Relaxed structures: Pnma GdAlO3(110) on P42/mnm TiO2(101)

1 cell of GdAlO3(110) on 2 of TiO2(101), with [001] along [10-1]; the film is strained by +4.7% and +0.9% in the plane and −1.1% along its normal. The learned potential PET-MAD placed the film on the substrate, for up to three pairs of terminations. DFT then relaxed up to 6 Å on each side of the interface, with the rest of the substrate held and the rest of the film rigid, and the same atoms of each slab alone.

The interface (18 Al, 18 Gd, 118 O and 32 Ti atoms), relaxed in r2SCAN+rVV10:
186
Lattice="0 5.4581 0 -9.175 0 0 0 0 53.76" pbc="T T F"
O -8.214 1.795 7.402
O -3.626 1.795 7.402
O -7.845 4.523 7.403
O -3.257 4.523 7.403
Ti -8.947 0.342 8.207
Ti -4.359 0.342 8.207
Ti -7.109 3.07 8.207
Ti -2.522 3.07 8.207
O -5.978 1.435 8.847
O -1.391 1.435 8.847
O -5.492 4.165 8.848
O -0.904 4.165 8.848
O -8.252 0.213 9.88
O -3.664 0.213 9.88
O -7.805 2.943 9.88
O -3.218 2.943 9.88
Ti -6.774 1.361 10.56
Ti -2.187 1.361 10.56
Ti -4.694 4.089 10.558
Ti -0.107 4.089 10.558
O -5.501 2.569 11.349
O -0.913 2.569 11.349
O -5.969 5.298 11.349
O -1.381 5.298 11.349
O -7.771 1.347 12.317
O -3.183 1.347 12.317
O -8.284 4.076 12.319
O -3.697 4.076 12.319
Ti -4.588 2.554 13.086
Ti 0 2.554 13.086
Ti -6.881 5.283 13.086
Ti -2.294 5.283 13.086
O -5.485 0.998 13.842
O -0.898 0.998 13.842
O -5.983 3.727 13.842
O -1.396 3.727 13.842
O -8.277 2.507 14.815
O -3.689 2.507 14.815
O -7.779 5.237 14.815
O -3.192 5.237 14.815
Ti -4.588 0.952 15.571
Ti 0 0.952 15.571
Ti -6.881 3.681 15.571
Ti -2.294 3.681 15.571
O -5.983 2.125 16.328
O -1.396 2.125 16.328
O -5.485 4.854 16.328
O -0.898 4.854 16.328
O -8.277 0.905 17.301
O -3.689 0.905 17.301
O -7.779 3.634 17.301
O -3.192 3.634 17.301
Ti -6.881 2.078 18.057
Ti -2.294 2.078 18.057
Ti -4.588 4.807 18.057
Ti 0 4.807 18.057
O -5.983 0.522 18.813
O -1.396 0.522 18.813
O -5.485 3.251 18.813
O -0.898 3.251 18.813
O -7.779 2.032 19.786
O -3.192 2.032 19.786
O -8.277 4.761 19.786
O -3.689 4.761 19.786
Ti -6.881 0.476 20.543
Ti -2.294 0.476 20.543
Ti -4.588 3.205 20.543
Ti 0 3.205 20.543
O -6.015 4.37 21.244
O -5.465 1.645 21.335
O -0.885 1.632 21.274
O -1.397 4.361 21.296
O -3.688 3.185 22.249
O -7.779 0.454 22.282
O -3.129 0.472 22.277
O -8.286 3.153 22.287
Ti -0.108 1.465 23.009
Ti -4.541 1.661 22.991
Ti -6.946 4.312 23.003
Ti -2.222 4.335 23.053
O -5.372 5.453 23.559
O -1.416 2.73 23.73
O -0.928 0.005 23.79
O -5.917 2.85 23.788
O -8.491 1.585 24.826
O -3.176 4.121 24.804
O -7.641 4.406 24.779
O -3.598 1.387 24.927
Ti -4.56 5.333 25.225
Ti -7.08 2.577 25.351
Ti -1.985 2.737 25.6
O -5.99 1.194 25.67
Ti -8.947 5.436 25.945
O -0.707 3.872 26.188
O -1.241 1.18 26.606
O -4.865 4.912 27.083
O -6.92 3.013 27.172
O -7.834 0.184 27.334
O -2.945 2.896 27.289
Gd -4.92 1.844 27.453
Al -1.787 1.739 28.242
Al -6.519 4.524 28.155
O -5.936 0.589 29.245
O -0.756 0.583 29.245
O -3.311 1.196 29.165
O -5.298 3.301 29.172
Gd -3.276 4.354 29.16
Gd -7.928 1.778 29.311
O -1.277 3.156 29.267
O -7.778 4.044 29.435
Al -0.228 4.465 30.185
Al -4.866 1.742 30.366
O -3.749 3.047 31.071
Gd -1.789 1.688 31.224
O -8.341 0.207 31.317
O -6.401 2.148 31.309
O -1.766 4.82 31.34
O -9.016 2.877 31.392
Gd -6.361 4.46 31.375
O -4.321 0.344 31.517
Al -7.87 1.706 32.394
Al -3.313 4.357 32.383
O -2.345 2.852 33.112
Gd -0.349 4.392 33.282
O -6.716 0.532 33.422
O -4.858 3.964 33.374
O -0.14 1.219 33.526
O -7.519 3.295 33.452
Gd -4.697 1.643 33.601
O -2.671 0.141 33.757
Al -1.755 1.688 34.502
Al -6.341 4.42 34.503
O -0.838 3.237 35.246
Gd -7.989 1.738 35.402
O -3.369 2.158 35.477
O -5.164 0.084 35.554
O -5.969 2.847 35.583
O -7.826 4.873 35.629
Gd -3.159 4.444 35.724
O -1.167 0.527 35.895
Al -4.796 1.689 36.627
Al -0.208 4.419 36.627
O -8.428 2.852 37.362
Gd -6.432 4.392 37.532
O -1.766 3.964 37.624
O -3.624 0.532 37.672
O -4.427 3.295 37.702
O -6.223 1.219 37.775
Gd -1.605 1.643 37.85
O -8.753 0.141 38.007
Al -7.838 1.688 38.751
Al -3.249 4.42 38.753
O -6.921 3.237 39.496
Gd -4.897 1.738 39.652
O -0.277 2.158 39.726
O -2.072 0.084 39.803
O -2.877 2.847 39.833
O -4.734 4.873 39.879
Gd -0.067 4.444 39.973
O -7.25 0.527 40.144
Al -1.697 1.694 40.899
Al -6.302 4.419 40.867
O -5.393 2.849 41.528
Gd -3.287 4.413 41.696
O -0.543 0.533 41.946
O -7.884 3.961 41.884
O -3.175 1.223 41.961
Gd -7.748 1.683 42.033
O -1.311 3.259 41.995
O -5.675 0.166 42.221
Al -4.742 1.717 42.887
Al -0.159 4.388 43.177
O -3.869 3.298 43.525
Gd -1.863 1.671 43.91
O -6.297 2.232 43.921
O -8.072 0.106 44.064
O -8.935 2.704 44.121
Gd -6.044 4.51 44.109
O -1.7 4.897 44.193
O -4.167 0.624 44.353
Al -7.735 1.651 44.928
Al -3.174 4.162 44.977
O -2.603 2.614 45.728
O -4.769 4.109 45.894
Gd -4.792 1.904 46.059
O -6.862 1.475 46.383

The strained slab of Pnma GdAlO3(110) alone (18 Al, 18 Gd and 54 O atoms), relaxed in r2SCAN+rVV10:
90
Lattice="0 5.4581 0 -9.175 0 0 0 0 33.6" pbc="T T F"
O -2.688 1.898 7.005
Gd -4.792 1.491 7.324
O -4.771 4.727 7.519
O -6.989 0.702 7.661
Al -6.375 4.64 8.436
Al -1.847 1.707 8.465
O -5.465 2.801 9.059
O -0.703 0.602 9.269
O -7.863 3.961 9.273
Gd -3.487 4.348 9.324
O -1.462 3.218 9.356
O -3.322 1.2 9.464
Gd -7.74 1.678 9.481
O -5.719 0.123 9.856
Al -0.25 4.428 10.242
Al -4.859 1.669 10.524
O -3.932 3.19 11.205
O -8.325 0.154 11.421
Gd -1.839 1.686 11.384
O -6.413 2.127 11.472
O -9.031 2.877 11.492
O -1.746 4.838 11.497
Gd -6.328 4.421 11.69
O -4.199 0.497 11.856
Al -7.898 1.691 12.525
Al -3.307 4.411 12.553
O -2.355 2.854 13.281
O -4.868 3.966 13.543
Gd -0.359 4.394 13.45
O -6.726 0.534 13.591
O -7.529 3.297 13.621
O -0.15 1.221 13.694
Gd -4.707 1.645 13.77
O -2.68 0.143 13.926
Al -1.765 1.69 14.67
Al -6.351 4.422 14.671
O -0.848 3.239 15.415
Gd -8 1.74 15.571
O -3.379 2.16 15.645
O -5.174 0.086 15.722
O -5.979 2.849 15.751
O -7.836 4.875 15.798
Gd -3.169 4.447 15.892
O -1.177 0.529 16.063
Al -4.806 1.691 16.795
Al -0.218 4.421 16.796
O -8.438 2.854 17.53
Gd -6.442 4.394 17.7
O -3.634 0.534 17.84
O -1.776 3.966 17.793
O -6.233 1.221 17.944
O -4.437 3.297 17.87
Gd -1.615 1.645 18.019
O -8.763 0.143 18.175
Al -7.848 1.69 18.92
Al -3.259 4.422 18.921
O -6.931 3.239 19.664
Gd -4.907 1.74 19.82
O -0.287 2.16 19.895
O -2.082 0.086 19.972
O -2.887 2.849 20.001
O -4.744 4.875 20.047
Gd -0.077 4.447 20.142
O -7.26 0.529 20.312
Al -6.312 4.421 21.036
Al -1.707 1.696 21.067
O -5.403 2.851 21.696
Gd -3.297 4.415 21.864
O -0.553 0.535 22.114
O -3.185 1.225 22.129
O -7.894 3.963 22.053
Gd -7.758 1.685 22.201
O -1.321 3.261 22.163
O -5.685 0.168 22.389
Al -4.752 1.719 23.055
Al -0.169 4.39 23.345
O -3.879 3.3 23.694
Gd -1.873 1.673 24.078
O -6.307 2.234 24.09
O -8.082 0.108 24.232
O -8.945 2.706 24.29
Gd -6.054 4.512 24.277
O -1.71 4.899 24.361
O -4.177 0.626 24.521
Al -7.745 1.653 25.096
Al -3.184 4.163 25.146
O -2.613 2.616 25.897
O -4.779 4.112 26.062
Gd -4.802 1.906 26.227
O -6.872 1.477 26.552

The interface (18 Al, 18 Gd, 118 O and 32 Ti atoms), relaxed in r2SCAN+rVV10:
186
Lattice="0 5.4581 0 -9.175 0 0 0 0 53.76" pbc="T T F"
O -8.214 1.795 7.388
O -3.626 1.795 7.388
O -7.845 4.523 7.389
O -3.257 4.523 7.389
Ti -8.947 0.342 8.193
Ti -4.359 0.342 8.193
Ti -7.109 3.07 8.193
Ti -2.522 3.07 8.193
O -5.978 1.435 8.833
O -1.391 1.435 8.833
O -5.492 4.165 8.834
O -0.904 4.165 8.834
O -8.252 0.213 9.866
O -3.664 0.213 9.866
O -7.805 2.943 9.866
O -3.218 2.943 9.866
Ti -6.774 1.361 10.546
Ti -2.187 1.361 10.546
Ti -4.694 4.089 10.543
Ti -0.107 4.089 10.543
O -5.501 2.569 11.335
O -0.913 2.569 11.335
O -5.969 5.298 11.335
O -1.381 5.298 11.335
O -7.771 1.347 12.303
O -3.183 1.347 12.303
O -8.284 4.076 12.305
O -3.697 4.076 12.305
Ti -4.588 2.554 13.071
Ti 0 2.554 13.071
Ti -6.881 5.283 13.071
Ti -2.294 5.283 13.071
O -5.485 0.998 13.828
O -0.898 0.998 13.828
O -5.983 3.727 13.828
O -1.396 3.727 13.828
O -8.277 2.507 14.801
O -3.689 2.507 14.801
O -7.779 5.237 14.801
O -3.192 5.237 14.801
Ti -4.588 0.952 15.557
Ti 0 0.952 15.557
Ti -6.881 3.681 15.557
Ti -2.294 3.681 15.557
O -5.983 2.125 16.313
O -1.396 2.125 16.313
O -5.485 4.854 16.313
O -0.898 4.854 16.313
O -8.277 0.905 17.286
O -3.689 0.905 17.286
O -7.779 3.634 17.286
O -3.192 3.634 17.286
Ti -6.881 2.078 18.043
Ti -2.294 2.078 18.043
Ti -4.588 4.807 18.043
Ti 0 4.807 18.043
O -5.983 0.522 18.799
O -1.396 0.522 18.799
O -5.485 3.251 18.799
O -0.898 3.251 18.799
O -7.779 2.032 19.772
O -3.192 2.032 19.772
O -8.277 4.761 19.772
O -3.689 4.761 19.772
Ti -6.881 0.476 20.528
Ti -2.294 0.476 20.528
Ti -4.588 3.205 20.528
Ti 0 3.205 20.528
O -5.479 1.652 21.279
O -0.902 1.655 21.283
O -5.992 4.388 21.284
O -1.403 4.385 21.284
O -7.781 0.436 22.264
O -3.195 0.435 22.255
O -8.3 3.179 22.262
O -3.692 3.158 22.271
Ti -9.09 1.599 23.002
Ti -4.64 1.627 23.021
Ti -2.333 4.374 22.956
Ti -6.914 4.358 23.118
O -5.459 0.032 23.741
O -6.066 2.729 23.704
O -0.928 0.049 23.769
O -1.368 2.786 23.757
O -8.34 1.568 24.738
O -3.143 4.319 24.726
O -3.712 1.621 24.752
O -7.821 4.348 24.791
Ti -2.139 2.639 25.374
Ti -4.449 5.391 25.444
Ti -6.838 2.52 25.496
Ti -0.194 5.402 25.505
O -5.423 3.769 26.025
O -6.087 1.039 26.159
O -1.403 1.26 26.21
O -1.123 4.006 26.393
O -7.775 2.964 27.224
O -3.995 0.185 27.272
O -8.469 0.236 27.398
Gd -6.423 4.794 27.63
Al -8.095 1.663 28.327
Gd -0.407 4.176 28.603
Al -3.437 4.982 28.731
O -2.582 3.487 29.095
O -6.726 1.152 29.371
O -0.264 1.982 29.426
O -4.981 4.513 29.467
O -7.552 3.976 29.62
O -2.839 0.814 29.785
Gd -4.736 2.259 29.76
Al -1.804 2.269 30.505
Al -6.434 5.05 30.587
O -0.881 3.848 31.214
Gd -8.052 2.432 31.377
O -3.359 2.756 31.545
O -5.193 0.748 31.557
O -5.961 3.443 31.63
O -7.776 0.108 31.743
Gd -3.123 5.063 31.815
O -1.171 1.14 31.891
Al -0.201 5.076 32.592
Al -4.82 2.327 32.691
O -8.438 3.506 33.396
Gd -6.443 5.045 33.566
O -3.635 1.186 33.706
O -4.438 3.949 33.736
O -1.777 4.618 33.658
O -6.234 1.873 33.809
Gd -1.615 2.297 33.885
O -8.764 0.794 34.041
Al -7.849 2.341 34.785
Al -3.26 5.073 34.787
O -6.932 3.891 35.53
Gd -4.908 2.392 35.686
O -2.083 0.737 35.837
O -0.288 2.812 35.761
O -4.745 0.068 35.913
O -2.888 3.501 35.867
Gd -0.078 5.098 36.007
O -7.261 1.181 36.178
Al -1.715 2.342 36.91
Al -6.302 5.073 36.911
O -5.346 3.506 37.645
Gd -3.35 5.045 37.815
O -7.859 4.618 37.908
O -0.543 1.186 37.956
O -1.346 3.949 37.986
O -3.141 1.873 38.059
Gd -7.698 2.297 38.134
O -5.672 0.794 38.291
Al -4.756 2.341 39.035
Al -0.167 5.073 39.036
O -3.839 3.891 39.779
Gd -1.816 2.392 39.936
O -6.371 2.812 40.01
O -8.165 0.737 40.087
O -8.971 3.501 40.116
O -1.652 0.068 40.162
Gd -6.161 5.098 40.257
O -4.168 1.181 40.428
Al -3.219 5.069 41.149
Al -7.773 2.338 41.21
O -2.247 3.508 41.906
Gd -0.289 5.025 41.975
O -6.544 1.211 42.117
O -4.779 4.591 42.083
O -7.446 3.99 42.247
O -0.028 1.851 42.399
Gd -4.561 2.291 42.383
O -2.543 0.776 42.535
Al -6.202 5.155 43.197
Al -1.62 2.263 43.367
O -0.684 3.847 44.046
O -4.964 0.731 44.229
O -3.234 2.741 44.267
O -5.873 3.574 44.258
O -7.612 0.329 44.358
Gd -7.826 2.562 44.367
Gd -3.042 5.041 44.448
O -1.104 0.945 44.824
Al -9.104 5.106 45.098
Al -4.717 2.694 45.397
O -8.165 4.094 46.155
O -4.202 4.248 46.189
Gd -6.136 5.256 46.15
O -5.901 1.887 46.41

The strained slab of Pnma GdAlO3(110) alone (18 Al, 18 Gd and 54 O atoms), relaxed in r2SCAN+rVV10:
90
Lattice="0 5.4581 0 -9.175 0 0 0 0 33.6" pbc="T T F"
O -6.491 2.774 7.406
O -8.354 0.526 7.512
O -4.387 0.578 7.491
Gd -6.405 4.959 7.51
Al -7.825 2.062 8.345
Al -3.448 5.094 8.597
O -2.302 3.795 8.919
Gd -4.787 2.186 9.282
Gd -0.331 5.158 9.317
O -0.173 2.002 9.432
O -7.587 3.918 9.442
O -4.926 4.456 9.398
O -6.73 1.092 9.462
O -2.723 0.915 9.619
Al -1.796 2.447 10.332
Al -6.378 5.004 10.503
O -0.872 3.872 11.21
O -3.378 2.825 11.331
Gd -8.024 2.393 11.353
O -5.193 0.745 11.484
O -7.862 0.06 11.57
O -6.024 3.509 11.582
Gd -3.164 5.127 11.698
O -1.167 1.135 11.76
Al -4.816 2.361 12.498
Al -0.222 5.077 12.564
O -8.435 3.531 13.288
Gd -6.439 5.07 13.457
O -3.631 1.211 13.598
O -4.435 3.974 13.628
O -1.773 4.643 13.55
O -6.23 1.898 13.701
Gd -1.612 2.322 13.776
O -8.761 0.82 13.933
Al -7.845 2.367 14.677
Al -3.256 5.098 14.678
O -6.928 3.916 15.422
Gd -4.905 2.417 15.578
O -2.079 0.762 15.729
O -0.285 2.837 15.652
O -4.741 0.093 15.805
O -2.885 3.526 15.758
Gd -0.074 5.123 15.899
O -7.257 1.206 16.07
Al -1.711 2.368 16.802
Al -6.298 5.098 16.803
O -5.343 3.531 17.537
Gd -3.347 5.07 17.707
O -0.539 1.211 17.847
O -7.856 4.643 17.799
O -1.342 3.974 17.877
O -3.138 1.898 17.951
Gd -7.695 2.322 18.026
O -5.668 0.82 18.182
Al -4.753 2.367 18.927
Al -0.164 5.098 18.928
O -3.836 3.916 19.671
Gd -1.812 2.417 19.827
O -6.367 2.837 19.902
O -8.162 0.762 19.979
O -8.967 3.526 20.008
O -1.649 0.093 20.054
Gd -6.157 5.123 20.149
O -4.165 1.206 20.32
Al -3.216 5.095 21.041
Al -7.769 2.363 21.102
O -2.244 3.533 21.798
Gd -0.285 5.05 21.867
O -6.54 1.236 22.008
O -4.776 4.617 21.975
O -7.442 4.015 22.139
O -0.025 1.876 22.29
Gd -4.558 2.316 22.275
O -2.54 0.801 22.427
Al -6.199 5.18 23.089
Al -1.617 2.288 23.259
O -0.68 3.872 23.938
O -4.96 0.756 24.12
O -5.87 3.599 24.149
O -3.231 2.766 24.159
O -7.608 0.354 24.25
Gd -7.823 2.587 24.259
Gd -3.039 5.066 24.34
O -1.1 0.97 24.716
Al -9.101 5.131 24.99
Al -4.714 2.72 25.288
O -8.161 4.119 26.047
Gd -6.133 5.281 26.042
O -4.198 4.274 26.08
O -5.897 1.912 26.302
